Relaxed structures from a DFT study of one He atom on free-standing pristine monolayer h-BN

They can include metastable forms, forms that only their symmetry keeps from distorting, and reference structures, such as a clean host or a free molecule. Many lattices were held, and may come from another functional. Learned potentials proposed many of the starting structures, and made any amorphous part.

A sheet (36 B, 1 He and 36 N atoms), relaxed in r2SCAN+rVV10:
73
Lattice="14.9898 0 0 -7.4949 12.9816 0 0 0 14" pbc="T T F"
N 1.249 0.72 5.392
N 3.748 0.72 5.39
N 6.246 0.72 5.389
N 8.744 0.72 5.392
N 11.243 0.72 5.394
N 13.741 0.72 5.386
B 0 1.441 5.391
B 2.498 1.442 5.39
B 4.997 1.442 5.388
B 7.495 1.442 5.39
B 9.994 1.441 5.393
B 12.492 1.441 5.393
N 0 2.884 5.394
N 2.498 2.884 5.389
N 4.997 2.884 5.387
N 7.495 2.884 5.39
N 9.993 2.884 5.395
N 12.492 2.884 5.396
B -1.249 3.605 5.397
B 1.249 3.605 5.391
B 3.748 3.605 5.388
B 6.246 3.605 5.389
B 8.744 3.605 5.393
B 11.243 3.605 5.396
N -1.249 5.047 5.399
N 1.249 5.047 5.393
N 3.748 5.048 5.389
N 6.246 5.047 5.39
N 8.744 5.048 5.395
N 11.243 5.047 5.399
B -2.498 5.769 5.399
B 0 5.769 5.396
B 2.498 5.769 5.391
B 4.997 5.769 5.39
B 7.495 5.769 5.393
B 9.993 5.769 5.398
N -2.498 7.211 5.4
N 0 7.211 5.397
N 2.499 7.211 5.392
N 4.997 7.211 5.392
N 7.495 7.211 5.395
N 9.993 7.211 5.398
B -3.747 7.932 5.399
B -1.249 7.932 5.398
B 1.249 7.932 5.395
B 3.748 7.932 5.392
B 6.246 7.932 5.394
B 8.744 7.932 5.397
N -3.747 9.375 5.398
N -1.249 9.375 5.397
N 1.249 9.375 5.395
N 3.748 9.375 5.394
N 6.246 9.375 5.395
N 8.744 9.375 5.397
B -4.997 10.096 5.397
B -2.498 10.096 5.396
B 0 10.096 5.395
B 2.499 10.096 5.395
B 4.997 10.096 5.394
B 7.495 10.096 5.396
N -4.997 11.538 5.396
N -2.498 11.538 5.393
N 0 11.538 5.393
N 2.499 11.538 5.395
N 4.997 11.538 5.395
N 7.495 11.538 5.395
B -6.246 12.26 5.395
B -3.747 12.259 5.393
B -1.249 12.259 5.392
B 1.249 12.259 5.393
B 3.748 12.259 5.395
B 6.246 12.26 5.393
He 13.687 0.96 8.614

A sheet (36 B, 1 He and 36 N atoms), relaxed in r2SCAN+rVV10:
73
Lattice="14.9898 0 0 -7.4949 12.9816 0 0 0 14" pbc="T T F"
N 1.249 0.721 5.481
N 3.747 0.721 5.477
N 6.245 0.721 5.472
N 8.744 0.721 5.473
N 11.242 0.721 5.478
N 13.74 0.721 5.481
B 0 1.442 5.482
B 2.498 1.442 5.479
B 4.996 1.442 5.473
B 7.495 1.442 5.472
B 9.993 1.442 5.475
B 12.491 1.442 5.48
N 0 2.884 5.481
N 2.498 2.885 5.477
N 4.996 2.885 5.472
N 7.495 2.885 5.471
N 9.993 2.885 5.475
N 12.491 2.885 5.48
B -1.249 3.606 5.48
B 1.249 3.606 5.478
B 3.747 3.606 5.473
B 6.245 3.606 5.471
B 8.744 3.606 5.473
B 11.242 3.606 5.477
N -1.25 5.048 5.478
N 1.249 5.048 5.476
N 3.747 5.048 5.472
N 6.245 5.048 5.471
N 8.744 5.048 5.474
N 11.242 5.048 5.477
B -2.499 5.769 5.478
B 0 5.769 5.477
B 2.498 5.769 5.474
B 4.996 5.769 5.472
B 7.495 5.769 5.473
B 9.993 5.769 5.476
N -2.499 7.212 5.478
N 0 7.212 5.475
N 2.498 7.212 5.473
N 4.996 7.212 5.474
N 7.495 7.212 5.476
N 9.993 7.212 5.478
B -3.748 7.933 5.479
B -1.25 7.933 5.476
B 1.249 7.933 5.474
B 3.747 7.933 5.475
B 6.245 7.933 5.476
B 8.744 7.933 5.478
N -3.748 9.375 5.479
N -1.25 9.375 5.475
N 1.249 9.375 5.474
N 3.747 9.375 5.477
N 6.245 9.376 5.479
N 8.744 9.376 5.481
B -4.997 10.097 5.481
B -2.499 10.097 5.477
B 0 10.097 5.474
B 2.498 10.097 5.475
B 4.996 10.097 5.48
B 7.495 10.097 5.481
N -4.997 11.539 5.482
N -2.499 11.539 5.476
N 0 11.539 5.473
N 2.498 11.539 5.476
N 4.997 11.539 5.482
N 7.495 11.539 5.482
B -6.246 12.26 5.483
B -3.748 12.26 5.479
B -1.25 12.26 5.474
B 1.249 12.26 5.473
B 3.747 12.26 5.479
B 6.246 12.26 5.483
He 7.455 12.957 8.529

A sheet (36 B, 1 He and 36 N atoms), relaxed in r2SCAN+rVV10:
73
Lattice="14.9898 0 0 -7.4949 12.9816 0 0 0 14" pbc="T T F"
He 14.939 0.005 5.481
N 1.249 0.721 8.518
N 3.747 0.721 8.513
N 6.245 0.721 8.511
N 8.744 0.721 8.511
N 11.242 0.721 8.514
N 13.74 0.721 8.519
B 0 1.442 8.518
B 2.498 1.442 8.514
B 4.996 1.442 8.511
B 7.495 1.442 8.511
B 9.993 1.442 8.512
B 12.491 1.442 8.515
N 0 2.885 8.514
N 2.498 2.885 8.512
N 4.996 2.885 8.51
N 7.495 2.885 8.51
N 9.993 2.885 8.511
N 12.491 2.885 8.513
B -1.25 3.606 8.512
B 1.249 3.606 8.512
B 3.747 3.606 8.51
B 6.245 3.606 8.51
B 8.744 3.606 8.511
B 11.242 3.606 8.512
N -1.25 5.048 8.51
N 1.249 5.048 8.51
N 3.747 5.048 8.509
N 6.245 5.048 8.51
N 8.744 5.048 8.51
N 11.242 5.048 8.511
B -2.499 5.769 8.51
B 0 5.769 8.51
B 2.498 5.769 8.509
B 4.996 5.769 8.51
B 7.495 5.769 8.51
B 9.993 5.769 8.51
N -2.499 7.212 8.51
N 0 7.212 8.509
N 2.498 7.212 8.509
N 4.996 7.212 8.51
N 7.495 7.212 8.511
N 9.993 7.212 8.511
B -3.748 7.933 8.511
B -1.25 7.933 8.51
B 1.249 7.933 8.509
B 3.747 7.933 8.51
B 6.245 7.933 8.511
B 8.744 7.933 8.512
N -3.748 9.375 8.512
N -1.25 9.375 8.51
N 1.249 9.375 8.51
N 3.747 9.375 8.511
N 6.245 9.375 8.513
N 8.744 9.375 8.513
B -4.997 10.097 8.513
B -2.499 10.097 8.511
B 0 10.097 8.51
B 2.498 10.097 8.51
B 4.996 10.097 8.513
B 7.495 10.097 8.515
N -4.997 11.539 8.515
N -2.499 11.539 8.512
N 0 11.539 8.511
N 2.498 11.539 8.511
N 4.996 11.539 8.515
N 7.495 11.539 8.519
B -6.246 12.26 8.519
B -3.748 12.26 8.513
B -1.25 12.26 8.511
B 1.249 12.26 8.511
B 3.747 12.26 8.513
B 6.245 12.26 8.519
